Relaxed structures: Ccce AuSn4(110) on P42/ncm AuBr(001)

2 cells of AuSn4(110) on 5 of AuBr(001), with [1-1-2] along [120]; the film is strained by +1.5% and −1.9% in the plane and +0.5% along its normal. The learned potential PET-MAD placed the film on the substrate, for up to three pairs of terminations. DFT then relaxed up to 6 Å on each side of the interface, with the rest of the substrate held and the rest of the film rigid, and the same atoms of each slab alone.

The interface (40 Au, 30 Br and 40 Sn atoms), relaxed in r2SCAN+rVV10:
110
Lattice="4.1836 8.3673 0 -8.3673 4.1836 0 0 0 46.08" pbc="T T F"
Br 0.002 2.089 6.89
Br -4.181 6.273 6.89
Br 0.002 6.273 6.89
Br -4.181 10.457 6.89
Br 0.002 10.457 6.89
Au -5.226 3.131 8.885
Au -1.042 3.131 8.885
Au -7.319 5.225 8.883
Au -3.136 5.225 8.883
Au 1.048 5.225 8.883
Au -5.226 7.314 8.885
Au -1.042 7.314 8.885
Au 3.141 7.314 8.885
Au -3.136 9.409 8.883
Au 1.048 9.409 8.883
Br -6.273 4.176 10.869
Br -2.089 4.176 10.869
Br -6.273 8.36 10.869
Br -2.089 8.36 10.869
Br 2.095 8.36 10.869
Br -4.184 2.092 13.172
Br 0 2.092 13.172
Br -4.184 6.276 13.172
Br 0 6.276 13.172
Br -4.184 10.459 13.172
Au -1.046 1.046 15.158
Au -3.138 3.138 15.158
Au 1.046 3.138 15.158
Au -5.23 5.23 15.158
Au -1.046 5.23 15.158
Au -3.138 7.321 15.158
Au 1.046 7.321 15.158
Au -5.23 9.413 15.158
Au -1.046 9.413 15.158
Au -3.138 11.505 15.158
Br -6.276 4.184 17.144
Br -2.092 4.184 17.144
Br 2.092 4.184 17.144
Br -2.092 8.367 17.144
Br 2.092 8.367 17.144
Br -0.011 2.146 19.405
Br -4.163 6.21 19.432
Br -0.031 6.325 19.415
Br -4.172 10.435 19.381
Br 0.028 10.427 19.414
Au -5.245 3.105 21.371
Au -1.038 3.174 21.419
Au -7.324 5.228 21.352
Au -3.126 5.19 21.445
Au 1.063 5.261 21.362
Au -5.231 7.312 21.371
Au -1.073 7.337 21.425
Au 3.156 7.332 21.358
Au -3.146 9.38 21.381
Au 1.083 9.404 21.408
Br -6.326 4.138 23.348
Br -6.258 8.395 23.354
Br -2.135 8.368 23.426
Br 2.17 8.385 23.395
Br -2.069 4.171 23.46
Sn -6.039 6.452 26.204
Sn 0.226 8.594 26.19
Sn -4.818 3.771 26.495
Sn 1.356 5.893 26.516
Au -0.049 3.539 26.723
Au -2.16 9.843 26.71
Sn -4.359 11.406 27.04
Sn -2.211 5.166 27.11
Sn -1.844 1.714 27.602
Sn -3.958 8.008 27.591
Sn 1.447 3.244 29.114
Sn -6.248 4.567 29.09
Sn 0.031 6.69 29.146
Sn -0.682 9.537 29.103
Au -3.499 3.637 29.162
Au 2.768 5.734 29.152
Sn -3.214 6.299 30.09
Sn 3.071 8.383 30.088
Sn -1.142 3.458 30.684
Sn -3.247 9.74 30.688
Sn -4.46 2.91 31.717
Sn 1.815 5.002 31.717
Au -7.143 3.926 31.921
Au -0.868 6.018 31.921
Sn -5.621 6.358 32.106
Sn 0.655 8.45 32.106
Sn -0.573 1.649 33.112
Sn -2.665 7.925 33.112
Sn -2.706 4.53 33.592
Sn -4.798 10.806 33.592
Sn -6.012 3.986 34.691
Sn 0.263 6.078 34.691
Au -4.489 6.371 34.807
Au 1.786 8.463 34.807
Sn 1.253 3.288 34.983
Sn -0.839 9.563 34.983
Sn -2.195 2.709 35.897
Sn -4.287 8.985 35.897
Sn -2.176 6.115 36.494
Sn 4.099 8.207 36.494
Au 0.282 2.485 37.5
Sn -5.396 5.787 37.547
Sn 0.879 7.879 37.547
Au -1.81 8.76 37.5
Sn -4.746 2.86 37.792
Sn 1.53 4.952 37.792
Sn -1.992 3.841 38.73
Sn -4.084 10.117 38.73
Sn -1.087 0.729 39.258
Sn -3.178 7.005 39.258

The strained slab of Ccce AuSn4(110) alone (10 Au and 40 Sn atoms), relaxed in r2SCAN+rVV10:
50
Lattice="4.1836 8.3673 0 -8.3673 4.1836 0 0 0 26.88" pbc="T T F"
Sn -5.97 6.499 6.837
Sn 0.307 8.589 6.838
Sn -4.807 3.798 7.185
Sn 1.473 5.888 7.18
Au 0.023 3.542 7.455
Au -2.068 9.816 7.456
Sn -2.163 5.129 7.814
Sn -4.253 11.405 7.817
Sn -1.797 1.711 8.314
Sn -3.89 7.985 8.313
Sn 1.516 3.245 9.812
Sn -6.191 4.572 9.768
Sn 0.085 6.662 9.763
Sn -0.574 9.519 9.813
Au -3.453 3.648 9.871
Au 2.823 5.739 9.871
Sn -3.168 6.299 10.816
Sn 3.107 8.39 10.817
Sn -1.078 3.497 11.387
Sn -3.17 9.771 11.386
Sn -4.4 2.941 12.421
Sn 1.876 5.033 12.421
Au -7.083 3.956 12.625
Au -0.807 6.048 12.625
Sn -5.561 6.388 12.81
Sn 0.715 8.48 12.81
Sn -0.513 1.68 13.816
Sn -2.605 7.955 13.816
Sn -2.646 4.561 14.296
Sn -4.738 10.836 14.296
Sn -5.952 4.016 15.395
Sn 0.324 6.108 15.395
Au -4.429 6.401 15.511
Au 1.846 8.493 15.511
Sn 1.313 3.318 15.687
Sn -0.779 9.594 15.687
Sn -2.135 2.74 16.6
Sn -4.227 9.015 16.6
Sn -2.116 6.146 17.198
Sn -4.208 12.421 17.198
Au 0.342 2.515 18.204
Au -1.75 8.791 18.204
Sn -5.336 5.817 18.252
Sn 0.939 7.909 18.252
Sn -4.686 2.89 18.496
Sn 1.59 4.982 18.496
Sn -1.932 3.872 19.434
Sn -4.023 10.147 19.434
Sn -1.026 0.759 19.961
Sn -3.118 7.035 19.961

The interface (40 Au, 30 Br and 40 Sn atoms), relaxed in r2SCAN+rVV10:
110
Lattice="4.1836 8.3673 0 -8.3673 4.1836 0 0 0 46.08" pbc="T T F"
Br 0.002 2.089 6.863
Br -4.181 6.273 6.863
Br 0.002 6.273 6.863
Br -4.181 10.457 6.863
Br 0.002 10.457 6.863
Au -5.226 3.131 8.858
Au -1.042 3.131 8.858
Au -7.319 5.225 8.856
Au -3.136 5.225 8.856
Au 1.048 5.225 8.856
Au -5.226 7.314 8.858
Au -1.042 7.314 8.858
Au 3.141 7.314 8.858
Au -3.136 9.409 8.856
Au 1.048 9.409 8.856
Br -6.273 4.176 10.843
Br -2.089 4.176 10.843
Br -6.273 8.36 10.843
Br -2.089 8.36 10.843
Br 2.095 8.36 10.843
Br -4.184 2.092 13.145
Br 0 2.092 13.145
Br -4.184 6.276 13.145
Br 0 6.276 13.145
Br -4.184 10.459 13.145
Au -1.046 1.046 15.131
Au -3.138 3.138 15.131
Au 1.046 3.138 15.131
Au -5.23 5.23 15.131
Au -1.046 5.23 15.131
Au -3.138 7.321 15.131
Au 1.046 7.321 15.131
Au -5.23 9.413 15.131
Au -1.046 9.413 15.131
Au -3.138 11.505 15.131
Br -6.276 4.184 17.117
Br -2.092 4.184 17.117
Br 2.092 4.184 17.117
Br -2.092 8.367 17.117
Br 2.092 8.367 17.117
Br -0.035 6.282 19.337
Br -4.177 10.47 19.298
Br -4.168 2.095 19.405
Br 0.036 2.095 19.497
Br -4.204 6.211 19.479
Au 1.04 5.279 21.326
Au -1.091 7.327 21.322
Au 3.157 7.325 21.299
Au -3.153 9.396 21.282
Au -5.232 3.088 21.415
Au -5.257 7.341 21.413
Au 1.072 9.383 21.366
Au -1.027 3.151 21.469
Au -7.283 5.191 21.469
Au -3.139 5.182 21.469
Br -2.183 8.337 23.316
Br 2.159 8.337 23.341
Br 2.091 4.322 23.359
Br -6.264 4.077 23.453
Br -2.073 4.176 23.481
Sn -6.507 6.458 26.058
Sn -0.166 8.651 26.078
Sn -1.559 1.2 26.745
Sn -3.724 7.463 26.683
Sn 3.318 6.699 27.014
Sn -2.949 4.633 27.084
Au -0.34 3.605 27.199
Au -2.452 9.846 27.178
Sn -5.951 4.05 27.734
Sn 0.339 6.183 27.676
Sn -6.199 7.633 28.789
Sn 0.059 9.726 28.834
Sn 4.021 8.342 29.614
Sn -1.352 2.714 29.749
Sn -2.255 6.277 29.651
Sn -3.449 9.01 29.73
Au -3.955 3.997 29.829
Au 2.315 6.081 29.8
Sn -5.685 5.803 31.018
Sn 0.603 7.876 31.026
Sn 0.498 4.546 31.482
Sn -1.594 10.821 31.482
Sn -2.817 4.016 32.485
Sn -4.909 10.291 32.485
Au -7.574 4.36 32.672
Au -1.299 6.452 32.672
Sn -1.888 1.188 32.875
Sn -3.98 7.463 32.875
Sn 1.091 2.774 33.887
Sn -1.001 9.049 33.887
Sn -5.22 4.301 34.295
Sn 1.055 6.393 34.295
Au -4.87 6.782 35.542
Au 1.405 8.874 35.542
Sn -1.447 3.051 35.588
Sn -2.136 5.936 35.579
Sn -3.538 9.327 35.588
Sn -4.228 12.211 35.579
Sn -4.482 2.543 36.532
Sn 1.793 4.635 36.532
Sn -6.514 5.403 37.487
Sn -0.239 7.495 37.487
Au -0.086 3.049 38.071
Au -2.178 9.325 38.071
Sn -3.712 6.979 38.227
Sn 2.563 9.071 38.227
Sn -2.55 4.201 38.472
Sn -4.642 10.476 38.472
Sn -5.33 3.264 39.292
Sn 0.945 5.356 39.292

The strained slab of Ccce AuSn4(110) alone (10 Au and 40 Sn atoms), relaxed in r2SCAN+rVV10:
50
Lattice="4.1836 8.3673 0 -8.3673 4.1836 0 0 0 26.88" pbc="T T F"
Sn -6.462 6.505 6.793
Sn -0.185 8.597 6.795
Sn -1.583 1.197 7.494
Sn -3.677 7.473 7.493
Sn -2.918 4.631 7.875
Sn 3.357 6.722 7.875
Au -0.315 3.581 8.003
Au -2.407 9.856 8.003
Sn -5.95 4.093 8.494
Sn 0.324 6.185 8.496
Sn -6.193 7.617 9.547
Sn 0.082 9.709 9.548
Sn 4.023 8.361 10.448
Sn -1.353 2.717 10.524
Sn -2.252 6.269 10.45
Sn -3.444 8.993 10.524
Au -3.954 3.978 10.59
Au 2.321 6.069 10.59
Sn -5.683 5.785 11.777
Sn 0.593 7.877 11.777
Sn 0.505 4.526 12.25
Sn -1.587 10.801 12.25
Sn -2.81 3.996 13.253
Sn -4.902 10.271 13.253
Au -7.567 4.34 13.44
Au -1.292 6.432 13.44
Sn -1.881 1.168 13.643
Sn -3.973 7.444 13.643
Sn 1.098 2.754 14.655
Sn -0.994 9.03 14.655
Sn -5.213 4.282 15.063
Sn 1.062 6.373 15.063
Sn -2.129 5.916 16.347
Au -4.863 6.763 16.31
Au 1.413 8.854 16.31
Sn -4.221 12.191 16.347
Sn -1.439 3.032 16.356
Sn -3.531 9.307 16.356
Sn -4.475 2.523 17.3
Sn 1.801 4.615 17.3
Sn -6.507 5.383 18.255
Sn -0.231 7.475 18.255
Au -0.079 3.03 18.839
Au -2.171 9.305 18.839
Sn -3.705 6.96 18.995
Sn 2.571 9.052 18.995
Sn -2.543 4.181 19.24
Sn -4.635 10.457 19.24
Sn -5.323 3.244 20.06
Sn 0.952 5.336 20.06

The interface (40 Au, 30 Br and 40 Sn atoms), relaxed in r2SCAN+rVV10:
110
Lattice="4.1836 8.3673 0 -8.3673 4.1836 0 0 0 46.08" pbc="T T F"
Br 0.002 2.089 6.579
Br -4.181 6.273 6.579
Br 0.002 6.273 6.579
Br -4.181 10.457 6.579
Br 0.002 10.457 6.579
Au -5.226 3.131 8.574
Au -1.042 3.131 8.574
Au -7.319 5.225 8.571
Au -3.136 5.225 8.571
Au 1.048 5.225 8.571
Au -5.226 7.314 8.574
Au -1.042 7.314 8.574
Au 3.141 7.314 8.574
Au -3.136 9.409 8.571
Au 1.048 9.409 8.571
Br -6.273 4.176 10.558
Br -2.089 4.176 10.558
Br -6.273 8.36 10.558
Br -2.089 8.36 10.558
Br 2.095 8.36 10.558
Br -4.184 2.092 12.86
Br 0 2.092 12.86
Br -4.184 6.276 12.86
Br 0 6.276 12.86
Br -4.184 10.459 12.86
Au -1.046 1.046 14.846
Au -3.138 3.138 14.846
Au 1.046 3.138 14.846
Au -5.23 5.23 14.846
Au -1.046 5.23 14.846
Au -3.138 7.321 14.846
Au 1.046 7.321 14.846
Au -5.23 9.413 14.846
Au -1.046 9.413 14.846
Au -3.138 11.505 14.846
Br -6.276 4.184 16.832
Br -2.092 4.184 16.832
Br 2.092 4.184 16.832
Br -2.092 8.367 16.832
Br 2.092 8.367 16.832
Br 0.042 2.057 19.013
Br 0.018 10.343 19.013
Br -4.212 10.489 19.129
Br -0.037 6.248 19.202
Br -4.175 6.372 19.157
Au -5.189 3.118 20.949
Au -1.062 3.044 20.984
Au -7.253 5.222 20.994
Au -3.121 5.193 21.057
Au 3.122 7.342 21.129
Au 1.027 9.348 21.065
Au -3.148 9.465 21.124
Au 1.012 5.207 21.184
Au -1.098 7.327 21.176
Au -5.231 7.386 21.161
Br -2.148 3.98 23.001
Br -6.086 4.267 22.963
Br -2.132 8.442 23.144
Br 2.053 8.363 23.128
Br 2.051 4.176 23.188
Sn -1.378 5.786 25.61
Sn -3.787 11.845 25.552
Sn -6.723 6.262 26.424
Sn -0.392 8.496 26.574
Sn -3.815 7.081 26.966
Sn -1.701 0.895 27.078
Au -0.595 3.574 27.096
Au -2.767 9.79 27.121
Sn -3.271 4.174 27.83
Sn 2.95 6.247 27.91
Sn -6.616 3.953 28.399
Sn -0.341 6.071 28.506
Sn 0.407 2.544 29.472
Sn -1.75 8.826 29.523
Au -2.957 6.238 29.796
Sn -5.237 7.902 29.833
Au 3.348 8.357 29.811
Sn -3.192 1.609 29.859
Sn -4.811 4.436 30.896
Sn 1.479 6.566 30.933
Sn -1.37 4.489 31.413
Sn -3.462 10.764 31.413
Sn -0.84 1.174 32.416
Sn -2.932 7.449 32.416
Au -3.276 2.692 32.604
Au -5.368 8.967 32.604
Sn -6.379 6.286 32.806
Sn -0.104 8.378 32.806
Sn -5.874 2.99 33.819
Sn 0.402 5.081 33.819
Sn -3.119 5.046 34.272
Sn 3.156 7.138 34.272
Sn -2.691 1.853 35.335
Sn -4.782 8.129 35.335
Au -5.681 5.396 35.398
Au 0.594 7.487 35.398
Sn 0.196 2.533 35.644
Sn -1.895 8.808 35.644
Sn -1.394 5.752 36.746
Sn -3.486 12.028 36.746
Sn -4.08 3.954 37.27
Sn 2.196 6.046 37.27
Au 0.435 3.994 38.016
Au -1.657 10.27 38.016
Sn -5.572 6.597 38.136
Sn 0.704 8.689 38.136
Sn -0.639 1.508 38.604
Sn -2.73 7.784 38.604
Sn -6.542 4.095 39.618
Sn -0.266 6.187 39.618

The strained slab of Ccce AuSn4(110) alone (10 Au and 40 Sn atoms), relaxed in r2SCAN+rVV10:
50
Lattice="4.1836 8.3673 0 -8.3673 4.1836 0 0 0 28" pbc="T T F"
Sn -1.527 5.661 6.924
Sn -3.619 11.936 6.924
Sn -6.688 6.3 7.881
Sn -0.412 8.392 7.881
Sn -3.783 7.086 8.427
Sn 2.493 9.178 8.427
Au -0.63 3.522 8.498
Au -2.722 9.797 8.498
Sn -3.276 4.15 9.264
Sn 3 6.242 9.264
Sn -6.595 3.941 9.799
Sn -0.32 6.033 9.799
Sn 0.418 2.511 10.871
Sn -1.673 8.786 10.871
Sn -3.128 1.585 11.244
Au -2.901 6.219 11.205
Sn -5.219 7.861 11.244
Au 3.374 8.311 11.205
Sn -4.759 4.406 12.294
Sn 1.516 6.498 12.294
Sn -1.322 4.447 12.804
Sn -3.413 10.722 12.804
Sn -0.792 1.132 13.807
Sn -2.883 7.407 13.807
Au -3.228 2.65 13.995
Au -5.32 8.926 13.995
Sn -6.331 6.244 14.197
Sn -0.056 8.336 14.197
Sn -5.825 2.948 15.209
Sn 0.45 5.04 15.209
Sn -3.071 5.005 15.662
Sn 3.204 7.096 15.662
Sn -2.643 1.811 16.726
Sn -4.734 8.087 16.726
Au -5.633 5.354 16.789
Au 0.643 7.446 16.789
Sn 0.245 2.491 17.035
Sn -1.847 8.766 17.035
Sn -1.346 5.71 18.137
Sn -3.438 11.986 18.137
Sn -4.032 3.912 18.661
Sn 2.244 6.004 18.661
Au 0.483 3.953 19.407
Au -1.609 10.228 19.407
Sn -5.523 6.556 19.527
Sn 0.752 8.647 19.527
Sn -0.59 1.466 19.995
Sn -2.682 7.742 19.995
Sn -6.494 4.053 21.009
Sn -0.218 6.145 21.009
